Relaxed surfaces of CdV2O6 (C2/m)

Miller indices refer to the conventional cell with roughly a = 9.4 Å, b = 3.6 Å, c = 7.0 Å, beta = 112.0°. A slab's termination, or an adsorbate's site, needn't be the most stable one. Unless it was free, the lattice is the bulk crystal's, which may come from another functional.

A (10-1) slab (4 Cd, 24 O and 8 V atoms), relaxed in r2SCAN+rVV10:
36
Lattice="3.5342 0 0 0 9.2108 0 0 0 26.4525" pbc="T T F"
O 0 7.321 7.363
O 1.767 0.071 7.474
V 0 0.138 7.996
O 0 4.7 7.985
O 0 1.897 8.093
Cd 1.767 3.199 8.321
V 0 6.26 8.619
O 1.767 6.425 9.195
O 0 8.825 9.543
O 1.767 3.867 10.448
O 0 6.059 10.699
V 1.767 6.188 11.241
O 1.767 1.42 11.404
Cd 0 0.009 11.71
V 1.767 3.028 11.892
O 1.767 7.744 11.855
O 0 3.143 12.436
O 1.767 5.222 12.616
O 0 0.617 13.837
O 1.767 2.696 14.016
V 0 2.811 14.561
O 0 7.306 14.597
Cd 1.767 5.83 14.743
O 0 4.419 15.048
V 0 8.862 15.212
O 1.767 8.991 15.754
O 0 1.972 16.004
O 1.767 6.226 16.91
O 0 8.626 17.257
V 1.767 8.79 17.834
Cd 0 2.64 18.131
O 1.767 3.942 18.359
O 1.767 1.139 18.467
V 1.767 5.701 18.456
O 0 5.769 18.979
O 1.767 7.729 19.09

A (20-1) slab (3 Cd, 18 O and 6 V atoms), relaxed in r2SCAN+rVV10:
27
Lattice="3.5342 0 0 1.7671 6.6751 0 0 0 29.2307" pbc="T T F"
O 3.534 4.471 7.486
V 3.534 4.004 8.986
O 3.534 2.274 9.073
O 1.767 4.398 9.458
Cd 1.767 1.398 10.117
O 3.534 0.234 10.947
O 3.534 4.927 10.901
V 1.767 5.254 11.314
O 1.767 2.919 11.756
O 1.767 5.159 12.986
V 1.767 2.787 13.417
O 1.767 1.134 13.692
O 3.534 3.159 13.833
Cd 0 0 14.615
O 1.767 3.516 15.398
O 3.534 5.541 15.539
V 3.534 3.888 15.813
O 3.534 1.516 16.245
O 3.534 3.756 17.475
V 3.534 1.421 17.916
O 1.767 1.748 18.329
O 1.767 6.441 18.284
Cd 3.534 5.277 19.114
O 3.534 2.277 19.773
V 1.767 2.671 20.244
O 1.767 4.401 20.158
O 1.767 2.204 21.745

A (201) slab (4 Cd, 24 O and 8 V atoms), relaxed in r2SCAN+rVV10 with the first 16 atoms held:
36
Lattice="3.5342 0 0 -1.7671 9.7442 0 0 0 27.0133" pbc="T T F"
O 0 2.076 11.202
O 1.767 4.083 11.826
Cd 0 0 11.978
V 0 3.549 11.994
V 1.767 6.195 11.962
O 0 5.661 12.13
O 1.767 7.668 12.754
O 1.767 0.393 13.394
O 0 3.139 13.619
O 1.767 5.609 14.259
O 0 7.616 14.883
Cd 1.767 3.533 15.035
V 0 9.728 15.019
V 1.767 7.082 15.051
O 1.767 9.194 15.187
O 1.767 1.457 15.811
O 0 2.946 7.122
O 0 8.164 8.201
O 0 0.408 8.658
V 0 2.58 8.651
O 1.767 1.968 8.922
Cd 0 6.188 9.02
V 0 9.657 8.972
O 0 4.13 9.46
O 1.767 6.615 10.333
O 0 9.29 10.603
O 0 3.987 16.411
O 1.767 6.661 16.68
O 0 9.147 17.553
V 0 3.62 18.041
Cd 0 7.089 17.994
O 0 1.565 18.091
V 1.767 0.953 18.363
O 1.767 3.125 18.355
O 0 5.113 18.813
O 1.767 0.587 19.892

A (10-1) slab (6 Cd, 36 O and 12 V atoms), relaxed in r2SCAN+rVV10 with the first 18 atoms held:
54
Lattice="3.5342 0 0 0 9.2108 0 0 0 32.9206" pbc="T T F"
O 0 0.58 13.748
O 1.767 2.695 13.998
V 0 2.813 14.545
O 0 7.286 14.583
Cd 1.767 5.839 14.843
O 0 4.393 15.104
V 0 8.866 15.142
O 1.767 8.983 15.689
O 0 1.887 15.938
O 1.767 6.42 16.982
O 0 8.535 17.232
O 1.767 3.914 17.817
V 1.767 8.652 17.779
Cd 0 2.468 18.077
O 1.767 1.022 18.338
V 1.767 5.495 18.376
O 0 5.612 18.923
O 1.767 7.727 19.173
O 1.767 0.083 7.433
O 0 7.311 7.352
V 0 0.145 7.961
O 0 4.703 8.021
O 0 1.9 8.102
Cd 1.767 3.216 8.346
V 0 6.276 8.631
O 1.767 6.44 9.205
O 0 8.807 9.501
O 1.767 3.91 10.477
O 0 6.059 10.724
V 1.767 6.182 11.274
O 1.767 1.444 11.362
Cd 0 -0.001 11.642
O 1.767 7.757 11.845
V 1.767 3.032 11.898
O 0 3.149 12.45
O 1.767 5.253 12.672
O 0 3.055 20.248
O 1.767 5.158 20.47
V 0 5.275 21.023
O 0 0.55 21.076
Cd 1.767 8.308 21.279
V 0 2.125 21.647
O 0 6.863 21.558
O 1.767 2.248 22.196
O 0 4.398 22.444
O 1.767 8.711 23.42
O 0 1.867 23.716
V 1.767 2.031 24.29
Cd 0 5.091 24.574
O 1.767 6.407 24.818
O 1.767 3.604 24.9
V 1.767 8.162 24.959
O 0 8.224 25.487
O 1.767 0.996 25.568
